Relaxed structures: amorphous SiO2/HfO2 with an oxide layer of 50% Ac and 50% Al

Each slab has the added oxide between SiO2 below and HfO2 above. Learned potentials melted, quenched and relaxed it. DFT then relaxed only its middle, for up to 12 steps.

A slab (Ac4Al4Hf24O108Si24), relaxed in r2SCAN:
164
Lattice="10.5 0 0 0 10.5 0 0 0 29" pbc="T T F"
O 8.869 8.301 5.238
O 10.175 5.834 5.359
O 0.759 0.532 5.496
O 0.396 3.266 5.541
O 6.502 7.397 5.485
O 6.655 10.052 5.488
O 6.299 2.237 5.625
O 8.28 4 5.64
O 0.887 8.255 5.8
Si 10.03 7.358 5.926
Si 7.415 8.677 5.883
Si 9.808 4.388 6.034
O 5.803 4.938 6.037
Si 6.811 3.659 6.231
Si 0.844 1.93 6.346
Si 6.358 0.833 6.469
Si 0.954 9.727 6.481
Si 6.037 6.415 6.68
O 2.39 1.992 6.909
O 2.43 9.941 7.149
O 4.859 0.7 7.185
O 4.779 7.23 7.322
O 7.738 0.859 7.368
O 10.222 1.77 7.546
O 9.678 7.114 7.489
O 7.6 8.695 7.525
O 10.159 9.803 7.503
Si 3.263 0.778 7.62
O 9.866 4.404 7.649
O 6.827 3.411 7.828
O 7.197 6.24 7.839
Si 9.21 0.554 8.015
Si 8.287 7.394 8.257
O 2.878 5.903 8.39
O 4.265 3.652 8.647
Si 3.914 7.117 8.665
Si 5.852 3.328 9.086
O 1.483 3.874 9.123
Si 10.464 4.495 9.144
O 3.313 0.965 9.207
Si 2.971 4.497 9.23
O 3.106 8.37 9.276
O 8.754 0.45 9.585
O 6.416 1.942 9.782
O 8.564 7.569 9.825
O 0.102 5.929 9.882
O 4.946 6.764 9.92
O 9.328 3.753 10.036
O 0.571 8.468 9.953
O 6.146 4.479 10.155
Si 7.644 1.178 10.543
Si 10.044 7.327 10.491
Si 2.086 8.529 10.545
O 3.508 4.797 10.748
Si 2.971 0.924 10.767
Si 5.018 5.436 10.847
O 2.284 10.02 11.143
O 2.034 2.157 11.155
O 6.84 0.258 11.649
O 8.604 1.948 11.625
Si 9.159 3.476 11.628
O 4.266 0.922 11.738
O 2.217 7.522 11.792
O 9.985 7.436 12.098
O 0.136 3.572 12.257
O 8.057 4.356 12.443
O 5.574 5.427 12.358
Si 5.682 1.108 12.503
O 6.014 2.696 12.508
Si 1.275 2.446 12.592
Si 6.494 4.193 12.962
O 0.689 1.022 13.06
Al 0.985 7.465 13.06
O 2.447 2.796 13.653
Ac 9.346 10.234 13.706
O 5.511 0.466 13.956
O 1.03 8.97 14.025
Ac 2.926 0.112 14.366
O 6.27 4.279 14.537
O 0.854 6.438 14.477
O 0.226 3.449 14.919
O 8.665 1.464 15.131
Al 1.995 2.997 15.359
O 8.279 6.055 15.393
Hf 10.07 5.24 15.551
O 3.054 8.431 15.623
O 9.554 8.669 15.671
O 1.164 1.401 15.906
O 3.728 2.133 15.949
Hf 1.042 8.057 16.009
Al 9.922 2.238 16.105
Ac 6.367 1.321 16.219
Hf 6.552 5.267 16.233
O 6.071 7.372 16.294
O 2.209 4.165 16.656
Hf 8.048 7.955 16.811
O 7.07 3.515 17
O 0.103 6.523 16.972
O 9.698 3.796 17.132
O 7.59 9.926 17.109
Hf 4.314 8.002 17.203
O 4.864 4.95 17.458
O 1.213 9.599 17.508
O 4.731 9.876 17.474
Al 1.075 0.861 17.625
O 9.855 1.17 17.683
Hf 3.635 3.016 17.751
O 7.836 5.979 17.949
O 2.442 7.397 18.061
O 2.174 1.906 18.468
O 5.07 1.856 18.511
Hf 8.227 3.596 18.639
Ac 1.29 5.137 18.72
O 8.529 8.317 18.706
Hf 8.547 10.471 18.942
O 7.739 1.793 19.034
O 5.085 7.395 18.978
Hf 1.427 8.7 19.349
Hf 4.919 0.1 19.377
Hf 5.091 5.53 19.401
O 3.439 4.406 19.703
Hf 8.785 6.586 19.664
O 0.157 7.142 19.687
O 9.682 4.619 19.769
O 6.812 4.6 19.883
O 3.179 9.616 19.89
O 6.686 9.899 19.873
O 10.314 9.862 19.852
O 1.455 0.558 21.533
O 4.958 0.553 21.532
O 8.463 0.557 21.537
O 1.459 5.808 21.545
O 4.961 5.803 21.542
O 8.466 5.806 21.541
O 1.462 3.281 21.741
O 4.958 3.277 21.731
O 8.463 3.28 21.736
O 1.462 8.528 21.733
O 4.963 8.526 21.727
O 8.467 8.528 21.731
Hf 3.211 4.395 22.029
Hf 6.711 4.394 22.022
Hf 10.213 4.397 22.029
Hf 3.213 9.643 22.013
Hf 6.714 9.644 22.016
Hf 10.214 9.648 22.019
Hf 1.46 1.805 23.123
Hf 4.959 1.806 23.118
Hf 8.461 1.808 23.123
Hf 1.463 7.062 23.128
Hf 4.964 7.06 23.123
Hf 8.465 7.06 23.123
O 3.208 0.512 23.484
O 6.71 0.513 23.489
O 10.211 0.515 23.494
O 6.707 2.954 23.546
O 3.213 5.767 23.499
O 6.716 5.764 23.494
O 10.212 5.767 23.503
O 3.216 8.209 23.546
O 6.714 8.206 23.544
O 3.212 2.954 23.556
O 10.21 2.957 23.555
O 10.214 8.211 23.551

A slab (Ac4Al4Hf24O108Si24), relaxed in r2SCAN:
164
Lattice="10.5 0 0 0 10.5 0 0 0 29" pbc="T T F"
O 4.819 0.511 5.245
O 2.461 5.691 5.408
O 5.513 8.206 5.396
O 7.657 6.452 5.55
O 1.726 8.403 5.511
O 7.354 10.024 5.512
O 10.147 10.12 5.485
O 2.208 0.648 5.573
O 3.628 3.132 5.599
O 5.112 5.533 5.585
O 10.402 6.494 5.778
Si 5.764 9.775 5.84
Si 3.611 1.467 5.921
Si 3.704 4.766 6.011
Si 6.106 6.777 5.988
Si 1.471 6.856 6.046
Si 1.202 9.896 5.991
Si 8.765 9.824 6.329
Si 8.962 6.721 6.52
O 8.879 8.307 6.925
O 5.441 9.821 7.447
O 8.666 0.412 7.519
O 3.866 1.414 7.522
O 3.632 4.993 7.632
O 6.324 6.992 7.594
O 1.096 9.805 7.595
O 8.414 3.063 7.666
O 1.766 6.825 7.655
O 8.94 5.704 7.8
Si 5.03 0.634 8.338
Si 7.987 1.631 8.316
O 6.371 1.542 8.389
Si 3.048 6.274 8.476
Si 8.961 4.293 8.597
O 4.09 7.516 8.675
O 0.04 3.918 8.957
Si 5.642 7.172 9.034
Si 0.995 10.264 9.126
O 0.736 1.365 9.259
O 6.363 8.374 9.812
O 10.362 9.317 9.809
O 4.595 0.495 9.854
O 8.415 1.58 9.88
O 8.104 4.509 9.913
O 2.317 9.883 9.905
Si 0.64 2.806 9.993
O 5.835 5.843 10.014
O 2.603 5.867 9.987
O 2.114 3.365 10.482
Si 6.989 5.075 10.888
Si 3.498 10.371 10.886
Si 2.351 4.815 11.179
Si 6.98 8.875 11.185
O 10.187 2.801 11.28
O 8.502 8.37 11.31
O 6.958 10.461 11.298
Si 8.221 1.001 11.362
O 4.148 9.016 11.44
Si 9.932 9.124 11.35
O 9.543 0.16 11.831
O 6.609 3.862 11.883
O 7.674 6.113 11.941
O 3.057 0.834 12.076
O 3.695 4.778 12.174
O 1.075 5.146 12.17
O 0.376 8.595 12.513
O 6.263 8.192 12.572
O 7.909 1.822 12.696
Al 0.083 3.699 12.708
Al 4.439 8.584 13.036
Si 7.487 3.309 13.207
Si 7.025 6.837 13.213
O 3.506 7.114 13.414
O 1.183 2.685 13.544
O 8.991 3.958 13.547
Si 4.155 5.633 13.517
O 5.758 5.961 13.729
Ac 3.675 2.342 13.864
Ac 0.293 0.551 14.1
Ac 1.025 6.958 14.241
O 6.442 3.268 14.398
O 7.982 7.231 14.401
O 4.435 9.639 14.355
O 3.748 4.782 14.797
O 1.702 8.954 15.283
O 2.189 1.131 15.366
O 0.485 4.827 15.73
O 9.994 2.029 15.929
Hf 3.264 10.091 15.86
Al 9.553 3.75 15.969
Al 8.51 6.729 16.003
O 4.735 1.39 16.086
O 8.307 4.996 16.055
O 10.02 7.558 16.164
Ac 5.875 4.635 16.419
O 7.29 2.709 17.407
O 2.046 6.762 17.441
O 7.463 7.119 17.392
O 9.883 10.155 17.382
O 4.387 9.572 17.48
Hf 0.503 1.432 17.642
O 1.95 3.018 17.617
Hf 1.049 4.923 17.629
Hf 5.792 1.358 17.709
Hf 0.522 8.405 17.71
O 6.963 10.098 17.718
O 1.858 10.165 17.654
O 9.91 3.615 17.879
O 4.825 6.561 17.869
Hf 5.845 8.323 18.147
O 4.849 3.383 18.177
O 10.226 6.179 18.492
Hf 8.533 10.198 19.024
Hf 8.324 3.025 19.08
Hf 3.256 6.779 19.109
O 4.42 1.146 19.206
O 9.677 1.419 19.168
Hf 3.241 2.903 19.156
Hf 8.494 6.71 19.202
O 9.649 8.487 19.219
Hf 3.202 10.051 19.202
O 2.346 4.887 19.468
O 1.893 8.327 19.545
O 1.91 1.306 19.626
O 7.555 4.894 19.553
O 7.185 1.37 19.657
O 7.186 8.346 19.679
O 4.473 8.396 19.652
O 3.154 3.107 21.272
O 8.406 3.108 21.29
O 3.149 6.606 21.271
O 8.402 6.611 21.289
O 3.155 10.12 21.273
O 8.41 10.117 21.29
O 0.624 3.108 21.476
O 5.88 3.11 21.482
O 0.621 6.607 21.473
O 5.876 6.612 21.476
O 0.627 10.109 21.478
O 5.881 10.113 21.481
Hf 1.741 1.36 21.758
Hf 6.996 1.361 21.775
Hf 1.738 4.858 21.756
Hf 6.992 4.86 21.772
Hf 1.736 8.358 21.754
Hf 6.991 8.361 21.773
Hf 4.401 3.109 22.863
Hf 9.658 3.105 22.873
Hf 4.4 6.609 22.86
Hf 9.656 6.606 22.872
Hf 4.404 10.113 22.861
Hf 9.661 10.108 22.873
O 3.11 1.364 23.234
O 3.107 4.861 23.229
O 8.36 4.859 23.246
O 3.107 8.362 23.224
O 8.361 8.36 23.246
O 0.308 1.357 23.293
O 5.55 1.36 23.295
O 8.364 1.36 23.252
O 0.303 4.857 23.291
O 5.546 4.862 23.29
O 0.303 8.354 23.288
O 5.546 8.36 23.291

A slab (Ac4Al4Hf24O108Si24), relaxed in r2SCAN:
164
Lattice="10.5 0 0 0 10.5 0 0 0 29" pbc="T T F"
O 3.032 5.545 5.238
O 3.666 2.724 5.314
O 1.016 7.548 5.272
O 8.821 7.913 5.539
O 10.329 9.98 5.463
O 4.324 0.111 5.699
O 6.169 8.656 5.663
O 1.853 0.997 5.846
O 6.963 6.157 5.902
Si 2.386 6.914 5.92
O 3.54 8.05 5.9
Si 10.304 8.427 5.941
O 9.912 2.078 5.959
Si 3.625 4.202 6.004
Si 3.38 1.358 6.166
Si 7.364 7.682 6.206
Si 4.714 9.126 6.244
Si 0.332 0.782 6.281
O 7.902 3.769 6.391
O 5.187 4.408 6.371
O 10.488 4.592 6.683
Si 6.7 4.818 6.748
Si 9.413 3.357 6.826
O 2.556 3.998 7.227
O 1.871 6.428 7.403
Si 1.29 4.928 7.639
O 10.494 8.426 7.571
O 3.558 1.579 7.773
O 7.48 7.823 7.806
O 4.841 9.188 7.845
O 0.295 0.471 7.885
O 9.469 2.91 8.387
O 6.757 5.049 8.36
Si 10.331 9.633 8.66
O 8.758 9.923 8.944
O 4.723 3.605 8.987
Si 7.76 8.665 9.129
Si 3.989 2.171 9.201
O 0.83 4.569 9.152
Si 4.943 9.661 9.369
Si 6.152 4.146 9.574
O 4.826 0.776 9.711
Si 9.947 3.843 9.676
O 6.483 9.355 9.859
O 0.608 9.15 10.015
O 6.978 2.922 10.135
O 8.517 7.663 10.071
O 9.068 5.127 10.214
O 4.013 8.709 10.236
O 2.896 2.433 10.364
O 5.78 5.325 10.616
O 10.081 2.88 10.97
Si 8.922 6.483 11.071
Si 0.767 8.469 11.514
Ac 6.651 1.107 11.709
O 10.273 7.146 11.745
Si 3.914 8.368 11.846
O 2.285 8.044 11.923
Si 3.069 2.266 11.992
Si 6.05 5.957 12.043
O 7.629 6.528 12.096
O 2.449 0.816 12.313
O 4.686 2.553 12.304
O 4.881 7.07 12.254
Si 9.592 3.067 12.533
O 0.192 9.541 12.598
O 4.484 9.569 12.7
O 8.017 2.744 12.858
O 2.211 3.302 12.951
O 9.643 4.578 13.099
Al 0.994 0.507 13.188
O 6.053 4.851 13.214
O 10.386 1.883 13.357
Al 5.078 3.489 13.939
O 6.746 0.253 13.951
Ac 8.878 8.156 14.359
Si 2.725 3.394 14.529
Hf 8.043 4.346 14.459
O 3.737 4.672 14.509
O 3.898 2.259 14.658
O 1.339 0.416 14.895
O 7.714 6.212 14.941
Ac 3.937 10.251 15.024
O 6.277 3.507 15.288
Si 7.228 0.155 15.489
O 8.867 0.309 15.494
Hf 10.389 1.695 15.645
O 9.257 3.315 15.596
O 3.8 8.073 15.682
O 1.72 3.211 15.773
Ac 5.167 6.297 15.776
O 6.75 9.082 15.899
O 9.816 7.977 16.32
O 6.297 1.049 16.46
Hf 6.249 2.929 17.361
O 0.365 1.791 17.606
O 4.217 2.203 17.616
O 3.953 4.789 17.585
O 7.068 4.852 17.554
Hf 2.517 3.336 17.84
O 4.07 9.843 17.842
O 8.163 2.498 17.985
O 0.643 4.316 18.034
Hf 6.135 8.997 17.956
O 0.959 9.497 18.01
O 7.961 10.11 17.965
Hf 9.458 8.655 18.085
O 5.049 7.303 18.245
O 7.56 7.634 18.408
Al 2.591 8.843 18.399
Al 9.768 3.154 18.5
O 2.379 7.134 18.923
Hf 7.74 5.771 19.157
O 9.809 7.015 19.162
Hf 0.782 0.613 19.348
Hf 4.272 0.88 19.266
O 2.425 1.907 19.32
O 6.061 1.947 19.283
Hf 4.197 5.865 19.277
Hf 7.912 0.983 19.412
Hf 0.817 5.814 19.362
O 9.363 4.558 19.715
O 9.728 1.931 19.814
O 2.562 4.603 19.777
O 5.978 9.942 19.75
O 5.966 4.989 19.858
O 2.594 9.899 19.867
O 9.588 9.904 19.852
O 0.769 0.595 21.461
O 4.276 0.597 21.456
O 7.779 0.591 21.465
O 0.765 5.842 21.461
O 4.275 5.842 21.457
O 7.771 5.841 21.461
O 0.769 3.318 21.65
O 7.77 3.314 21.65
O 4.278 8.572 21.641
O 4.272 3.321 21.65
O 0.774 8.57 21.652
O 7.78 8.567 21.652
Hf 2.52 4.438 21.943
Hf 6.024 4.438 21.944
Hf 9.519 4.437 21.943
Hf 2.527 9.689 21.939
Hf 6.03 9.69 21.939
Hf 9.526 9.69 21.95
Hf 0.772 1.853 23.042
Hf 4.274 1.855 23.039
Hf 7.772 1.853 23.045
Hf 0.77 7.104 23.041
Hf 4.273 7.107 23.034
Hf 7.773 7.102 23.043
O 2.528 0.565 23.407
O 6.024 0.566 23.408
O 9.527 0.565 23.422
O 2.521 5.817 23.407
O 6.024 5.816 23.413
O 9.521 5.813 23.413
O 2.521 3.006 23.47
O 6.021 3.007 23.474
O 9.52 3.005 23.47
O 2.527 8.256 23.464
O 6.021 8.257 23.465
O 9.524 8.255 23.477

A slab (Ac4Al4Hf24O108Si24), relaxed in r2SCAN:
164
Lattice="10.5 0 0 0 10.5 0 0 0 29" pbc="T T F"
O 9.397 2.346 5.177
O 0.727 4.237 5.211
O 8.346 4.826 5.184
O 1.41 1.772 5.647
Si 9.644 3.925 5.579
O 10.32 10.194 5.668
O 6.551 6.678 5.791
O 3.377 3.662 5.855
Si 10.37 1.303 5.963
Si 1.814 3.294 6.057
O 2.364 9.515 6.172
Si 7.235 5.285 6.301
O 6.019 4.172 6.446
O 4.699 8.564 6.396
Si 0.819 9.331 6.623
O 4.219 6.012 6.716
Si 4.443 4.417 6.838
Si 5.361 7.169 6.783
O 0.429 7.787 6.951
O 9.6 4.135 7.166
Si 3.451 9.07 7.3
O 9.992 1.498 7.545
O 1.483 3.366 7.655
O 7.773 5.666 7.81
O 2.749 7.837 8.138
O 0.869 9.965 8.123
Si 0.24 4.218 8.285
Si 1.226 7.245 8.3
O 5.928 7.349 8.311
O 4.053 10.207 8.303
O 4.112 3.984 8.363
O 0.948 5.666 8.396
Si 10.428 0.563 8.798
Si 7.011 6.351 9.031
O 8.935 10.411 9.02
O 0.243 7.835 9.53
O 10.483 3.646 9.787
Si 4.619 4.657 9.814
O 6.166 5.211 9.807
O 6.365 9.923 9.791
Si 4.728 10.02 9.794
O 8.196 6.901 9.966
O 0.531 1.127 10.143
O 3.699 5.943 10.236
Si 7.884 10.366 10.249
O 4.04 8.686 10.422
Si 9.447 7.781 10.522
O 4.312 0.867 10.566
O 2.425 2.757 10.705
Si 0.826 2.592 10.76
O 4.811 3.466 10.928
O 8.635 9.114 11.08
O 7.91 1.165 11.151
Si 3.656 7.297 11.187
Si 3.824 2.206 11.311
O 10.069 7.207 11.896
O 2.195 7.38 11.889
O 0.339 2.692 12.271
O 4.784 7.152 12.303
Ac 7.834 3.114 12.524
Si 0.876 7.695 12.78
O 3.908 1.865 12.871
O 9.805 4.71 13.236
O 0.726 9.17 13.332
O 2.557 4.508 13.369
Al 0.934 3.892 13.472
Ac 8.575 9.642 13.802
O 7.359 1.346 13.901
Si 5 7.362 13.892
O 8.067 6.702 13.973
O 0.549 6.726 14.127
Si 9.491 6.01 14.151
O 6.173 8.456 14.156
O 5.226 5.798 14.395
Si 3.671 1.586 14.468
O 2.101 1.242 14.714
Al 3.713 4.728 14.683
O 3.853 8.064 14.803
O 7.528 3.787 15.044
O 4.575 0.401 15.079
O 9.579 1.504 15.158
O 4.165 3.002 15.196
O 0.835 3.585 15.236
Al 7.931 2.055 15.425
Al 0.698 1.875 15.676
O 9.404 5.672 15.749
Ac 1.83 9.256 15.808
Hf 7.107 5.625 15.867
O 9.927 9.025 15.894
O 2.844 5.46 16.011
Hf 5.471 9.27 15.961
O 7.52 9.584 16.029
Hf 0.86 5.417 16.312
O 5.515 4.792 16.722
O 6.97 1.76 16.874
O 6.054 7.417 16.886
Si 8.828 9.391 17.012
O 1.057 0.948 17.132
Hf 5.248 2.897 17.111
O 3.851 9.166 17.269
O 1.196 7.13 17.424
O 9.066 0.312 17.748
O 7.691 5.683 17.843
O 4.204 1.314 17.908
O 0.454 4.595 17.942
Ac 3.744 6.21 18.229
O 8.753 8.201 18.184
O 6.444 9.804 18.345
O 3.893 3.833 18.474
Hf 6.798 7.594 18.744
Hf 7.407 1.117 18.928
O 6.428 3.017 18.905
Hf 0.415 0.616 18.991
O 0.685 9.182 19.079
Hf 4.372 9.921 19.069
Hf 0.222 7.307 19.203
O 1.516 2.581 19.376
O 9.067 3.237 19.415
O 4.954 8.104 19.422
Hf 3.5 2.262 19.539
Hf 7.53 4.571 19.473
O 2.525 0.391 19.841
Hf 0.287 4.068 19.798
O 6.011 5.91 19.844
O 1.685 5.96 19.914
O 9.093 0.711 20.041
O 5.492 0.88 20.032
O 9.281 5.893 19.989
O 0.352 2.178 21.614
O 3.858 2.174 21.612
O 7.358 2.176 21.613
O 0.351 7.429 21.627
O 3.857 7.425 21.624
O 7.359 7.428 21.626
O 0.36 4.902 21.82
O 3.86 4.9 21.816
O 7.362 4.901 21.818
O 0.359 10.149 21.813
O 3.859 10.147 21.81
O 7.361 10.147 21.813
Hf 2.11 0.763 22.096
Hf 5.611 0.762 22.096
Hf 9.109 0.765 22.098
Hf 2.11 6.015 22.11
Hf 5.612 6.014 22.109
Hf 9.11 6.018 22.113
Hf 0.36 3.426 23.202
Hf 3.86 3.425 23.198
Hf 7.361 3.425 23.201
Hf 0.359 8.682 23.208
Hf 3.86 8.681 23.205
Hf 7.36 8.68 23.207
O 2.109 2.132 23.566
O 5.61 2.131 23.568
O 9.108 2.133 23.573
O 2.113 4.573 23.632
O 5.61 4.572 23.631
O 9.111 4.574 23.634
O 2.107 7.386 23.58
O 5.609 7.385 23.581
O 9.107 7.386 23.588
O 2.111 9.828 23.627
O 5.609 9.828 23.627
O 9.11 9.829 23.63

A slab (Ac4Al4Hf24O108Si24), relaxed in r2SCAN:
164
Lattice="10.5 0 0 0 10.5 0 0 0 29" pbc="T T F"
O 9.19 0.723 5.186
O 6.332 1.3 5.165
O 3.861 0.31 5.328
O 1.359 10.039 5.411
O 3.289 8.157 5.592
O 3.444 5.372 5.744
Si 7.74 1.018 5.939
Si 4.929 1.329 6.019
Si 2.856 9.693 5.974
Si 10.483 0.13 6.057
O 4.402 2.863 6.099
Si 3.821 6.833 6.371
O 5.456 6.79 6.388
O 1.947 3.514 6.744
Si 3.469 4.04 6.694
O 7.414 4.981 6.658
O 7.447 10.14 6.721
O 8.003 7.577 6.754
O 0.426 1.409 6.927
O 7.867 2.301 6.926
O 9.841 3.925 6.892
O 9.927 9.384 6.93
Si 6.879 6.454 7.083
Si 0.567 2.962 7.318
Si 8.284 3.799 7.354
Si 8.409 9.022 7.359
O 5.157 0.792 7.552
O 3.045 9.826 7.604
O 3.082 6.84 7.849
O 3.98 4.497 8.199
O 5.314 8.679 8.372
Si 4.472 10.071 8.378
O 6.716 6.516 8.702
O 0.556 2.949 8.936
O 8.104 3.951 8.945
O 8.279 9.181 8.951
Si 2.789 6.731 9.441
Si 5.695 7.553 9.474
O 9.577 5.994 9.703
Si 4.02 4.229 9.79
O 4.354 0.074 9.905
O 1.376 7.41 9.873
O 9.09 1.417 9.962
O 6.424 1.705 10.068
O 4.188 7.335 10.089
O 3.898 2.672 10.197
Si 8.869 4.641 10.229
O 2.733 5.227 10.17
Si 10.462 2.252 10.28
O 5.308 4.851 10.485
Si 8.095 8.902 10.516
Si 4.902 1.45 10.663
Si 10.473 6.983 10.681
O 6.655 8.055 10.718
Si 7.761 1.303 10.889
O 9.904 3.626 10.989
O 9.465 8.239 11.007
O 0.945 1.296 11.113
O 7.706 10.232 11.356
O 7.838 4.917 11.533
O 0.302 6.231 12.011
Al 5.74 5.387 12.063
O 5.039 1.133 12.201
O 7.913 2.235 12.206
O 2.665 9.87 12.252
Si 1.62 0.565 12.463
O 4.742 6.605 12.707
Si 7.763 3.752 12.775
Ac 4.884 9.303 12.851
O 6.151 4.01 13.053
Ac 2.302 5.902 13.087
O 2.336 1.85 13.171
O 0.396 10.48 13.382
O 8.43 3.885 14.2
O 1.185 3.988 14.234
O 0.871 7.909 14.326
Si 2.116 2.697 14.542
Si 0.085 9.359 14.524
O 6.111 0.007 14.639
O 8.988 9.255 14.677
O 3.589 3.376 14.966
Ac 6.009 2.56 15.128
O 6.655 7.54 15.084
O 2.635 6.287 15.415
O 1.694 1.684 15.678
Hf 7.287 9.368 15.689
Ac 10 5.035 15.897
Al 1.732 7.836 15.933
O 5.512 4.875 16.032
O 0.742 9.666 15.998
O 3.107 8.809 16.375
Hf 3.463 4.823 16.481
Hf 6.257 6.621 16.744
Al 1.593 0.466 16.87
O 7.707 0.216 17.154
O 1.708 4.157 17.175
O 0.783 7.003 17.182
O 5.707 8.8 17.241
O 9.851 3.212 17.321
O 7.916 5.557 17.305
O 7.112 2.79 17.408
O 4.269 6.506 17.658
O 7.877 7.928 17.801
O 3.122 0.508 17.87
O 0.414 1.05 18.084
Hf 8.765 1.799 18.113
O 4.365 3.556 18.128
Hf 3.862 9.03 18.124
Al 6.128 3.718 18.493
Hf 0.791 3.698 18.898
O 1.329 9.146 18.883
Hf 7.032 9.483 18.861
O 10.053 5.394 19.071
Hf 0.943 7.042 19.138
O 5.204 10.398 19.15
O 6.206 5.312 19.232
Hf 8.157 6.418 19.17
Hf 4.164 1.691 19.262
O 8.818 10.472 19.381
O 2.215 5.257 19.457
Hf 4.114 5.842 19.537
O 3.05 7.664 19.661
Hf 0.24 10.492 19.729
O 2.399 2.501 19.827
O 5.962 2.555 19.822
O 9.675 2.574 19.807
O 6.285 7.873 19.844
O 9.623 7.82 19.855
O 0.819 1.272 21.453
O 4.315 1.273 21.454
O 7.818 1.273 21.454
O 0.819 6.523 21.457
O 4.316 6.522 21.458
O 7.815 6.524 21.458
O 0.816 3.794 21.645
O 7.817 3.795 21.648
O 0.816 9.044 21.648
O 4.32 9.047 21.647
O 4.317 3.795 21.65
O 7.816 9.044 21.651
Hf 2.566 2.677 21.938
Hf 6.066 2.678 21.938
Hf 9.567 2.677 21.938
Hf 2.568 7.927 21.941
Hf 6.066 7.926 21.944
Hf 9.567 7.927 21.942
Hf 0.817 0.011 23.034
Hf 4.318 0.011 23.036
Hf 7.817 0.01 23.037
Hf 0.817 5.26 23.036
Hf 4.316 5.261 23.039
Hf 7.817 5.261 23.037
O 2.565 1.301 23.411
O 6.068 1.295 23.405
O 9.567 1.297 23.407
O 6.064 6.546 23.413
O 9.567 6.548 23.411
O 2.567 6.551 23.413
O 2.564 4.109 23.465
O 6.068 4.106 23.467
O 9.567 4.107 23.465
O 2.568 9.361 23.464
O 6.066 9.355 23.472
O 9.568 9.357 23.469

A slab (Ac4Al4Hf24O108Si24), relaxed in r2SCAN:
164
Lattice="10.5 0 0 0 10.5 0 0 0 29" pbc="T T F"
O 3.067 4.83 5.144
O 4.667 7.1 5.213
O 5.625 4.54 5.264
O 2.52 8.545 5.34
O 5.421 1.825 5.525
O 1.335 2.779 5.554
O 0.708 10.421 5.597
Si 4.436 5.567 5.658
O 0.04 7.7 5.674
O 4.965 9.688 5.657
O 9.241 5.176 5.785
Si 4.02 8.399 5.949
O 3.071 0.876 6.045
O 7.597 3.036 6.023
Si 5.995 3.208 6.129
Si 1.106 8.886 6.057
Si 1.522 1.25 6.16
Si 2.011 4.146 6.186
Si 4.64 0.647 6.291
Si 10.241 6.297 6.452
O 1.077 5.396 6.64
Si 8.636 4.002 6.754
O 4.352 5.691 7.279
O 9.753 3.099 7.495
O 2.792 3.655 7.539
O 3.855 8.33 7.578
O 1.115 1.322 7.705
O 5.402 3.393 7.653
O 1.316 8.785 7.683
O 5.012 0.699 7.875
O 7.817 4.798 7.91
O 9.558 6.74 7.871
Si 4.153 4.334 8.138
Si 10.461 2.067 8.513
Si 2.661 8.774 8.601
Si 8.626 5.834 8.84
O 9.619 0.792 9.09
O 7.548 6.984 9.246
O 3.299 10.062 9.319
Si 4.871 10.463 9.281
O 5.937 9.226 9.396
O 4.264 4.464 9.737
O 2.299 7.623 9.769
O 0.267 2.986 9.854
Si 6.374 7.771 9.964
O 9.259 5.16 10.081
O 5.095 6.854 10.082
Si 10.054 0.004 10.415
O 5.136 1.012 10.482
O 1.058 9.896 10.51
O 9.144 9.192 10.649
Si 10.234 4.168 10.895
Si 4.798 5.494 10.922
Al 2.043 6.476 11.105
O 0.946 5.129 11.322
O 6.961 8.052 11.494
O 7.348 0.218 11.585
O 9.935 1.022 11.677
O 6.178 5.089 11.728
O 3.516 5.855 11.819
Si 7.983 9.275 11.755
Si 5.984 1.032 11.862
O 3.351 9.224 11.857
Si 1.756 9.334 11.854
O 9.152 3.721 12.072
O 6.356 2.469 12.38
Al 7.338 3.878 12.426
O 1.189 7.827 12.372
O 5.188 0.156 12.984
O 1.384 10.443 12.995
Si 0.251 1.158 13.054
Si 4.334 9.316 13.146
O 8.482 8.971 13.254
O 5.051 7.883 13.365
O 1.032 2.455 13.517
O 9.928 6.4 14.016
Ac 7.179 6.821 14.024
Si 0.725 7.34 14.017
O 7.524 4.403 14.118
O 9.803 0.77 14.33
O 2.102 6.661 14.511
O 3.485 9.36 14.534
Al 9.342 9.629 14.6
Ac 10.005 3.939 14.802
O 0.369 8.727 14.849
Hf 3.897 7.335 15.086
Ac 2.205 0.751 15.541
O 6.364 1.086 15.481
O 5.268 5.924 15.546
O 5.927 8.308 15.922
O 8.524 9.086 16.041
Ac 6.087 3.362 16.141
O 3.307 2.607 16.422
O 0.656 2.444 16.518
O 8.536 2.994 16.544
Hf 6.466 10.146 16.69
O 0.59 6.893 16.975
O 3.518 7.752 16.974
Hf 10.106 8.521 17.252
Hf 5.747 7.039 17.536
O 0.442 10.387 17.521
O 4.691 0.25 17.6
Al 2.08 3.032 17.632
O 7.327 5.825 17.629
Hf 9.589 1.914 17.823
O 7.931 0.529 17.909
O 1.475 4.695 17.916
O 4.227 5.729 18.098
Hf 2.226 6.664 18.15
O 6.519 8.666 18.512
O 6.13 3.554 18.887
O 0.922 2.4 18.968
O 3.503 2.864 19.027
O 1.504 8.307 19.011
O 9.353 8.678 19.05
O 9.142 3.389 19.151
Hf 4.337 1.034 19.309
Hf 7.701 4.843 19.379
Hf 4.465 4.541 19.624
Hf 7.783 9.876 19.579
Hf 0.806 10.039 19.597
Hf 0.494 4.277 19.674
O 2.571 0.398 20.014
O 9.536 0.564 20.038
O 2.448 5.608 20.05
O 9.547 5.692 20.035
O 6.108 0.613 20.102
O 6.043 5.864 20.1
O 0.783 4.553 21.713
O 4.28 4.551 21.715
O 7.78 4.552 21.713
O 0.782 9.803 21.712
O 4.28 9.801 21.713
O 7.782 9.802 21.71
O 0.783 1.83 21.906
O 4.282 1.829 21.907
O 7.781 1.828 21.906
O 0.783 7.079 21.907
O 4.282 7.077 21.91
O 7.783 7.078 21.906
Hf 2.531 0.716 22.197
Hf 6.031 0.716 22.195
Hf 9.532 0.716 22.195
Hf 2.531 5.965 22.199
Hf 6.032 5.965 22.198
Hf 9.533 5.965 22.197
Hf 0.783 3.301 23.296
Hf 4.282 3.3 23.297
Hf 7.782 3.3 23.297
Hf 0.782 8.552 23.297
Hf 4.283 8.551 23.297
Hf 7.783 8.551 23.294
O 2.533 2.154 23.721
O 6.032 2.155 23.721
O 9.531 2.154 23.72
O 2.529 4.596 23.673
O 6.031 4.597 23.672
O 9.532 4.594 23.669
O 2.532 7.404 23.722
O 6.034 7.406 23.72
O 9.532 7.404 23.721
O 2.53 9.846 23.67
O 6.033 9.847 23.669
O 9.53 9.845 23.667
